CuCaAlSe3 (Cm)

This crystal was modelled from CuCdAlS3 (Cm; itself a constructed crystal) by replacing S by Se, then replacing Cd by Ca.

Structure relaxed by HSE06 in the program VASP. Also run on that structure: the hybrid B3LYP (VASP). Relaxed separately: r2SCAN (VASP) and the machine-learned potential SevenNet-l3i5.

Computing times, on virtual CPUs of a shared Intel Xeon server
Method | k-points | One run
HSE06 (VASP) | 4×3×4 | 4.9 min on 8 CPUs
r2SCAN (VASP) | 6×5×6 | 4.8 min on 2 CPUs
B3LYP (VASP) | 3×3×3 | 1.7 min on 4 CPUs
SevenNet-l3i5 | n/a | under 1 s on 1 CPU
One run is the wall time to compute the 6-atom cell from scratch, at fixed geometry with those k-points, plus any analysis of its bands, orbitals and charges, which differs between methods. Semilocal runs correct the energies, forces and stresses of HSE06 (VASP) for a coarse k-mesh, and a single run's time leaves them out.

A machine-learned potential finds that this structure, once disturbed, distorts and gains at least 30 meV per atom. B3LYP is a global hybrid with parameters that were fitted to molecules. The HSE06 k-mesh is coarse, which can put its gap about 0.05 eV off.

Band gap (eV): HSE06 gives 1.78, r2SCAN gives 1.03, B3LYP gives 2.19
Formation energy (eV/atom): HSE06 gives −1.143, r2SCAN gives −1.126, SevenNet-l3i5 gives −0.972
Volume per atom (Å³): HSE06 gives 25.80, r2SCAN gives 25.47, SevenNet-l3i5 gives 25.87
Bulk modulus (GPa): SevenNet-l3i5 gives 50
Harmonic-mean electron mass (m_e): r2SCAN gives 0.227
Highest TO phonon at Γ (cm⁻¹): SevenNet-l3i5 gives 358

In HSE06 the gap is nearly direct; the valence edge is mainly Cu d and Se p; the conduction edge is mainly Se s and Al s.

At 0 K, SG4 in the program VASP finds it unstable against strain.

Monoclinic, Cm (No. 8), with a = 13.828 Å, b = 4.110 Å, c = 6.001 Å, β = 114.8°
Al 2a (0.6562, 0, 0.624)
Se 2a (0.1414, 0, 0.841), 2a (0.5155, 0, 0.231), 2a (0.8282, 0, 0.629)
Cu 2a (0.0012, 0, 0.006)
Ca 2a (0.3272, 0, 0.308)

Ca has 4 Se at 2.81 to 2.90 Å; Al has 4 Se at 2.35 to 2.49 Å; Cu has 4 Se at 2.42 to 2.52 Å.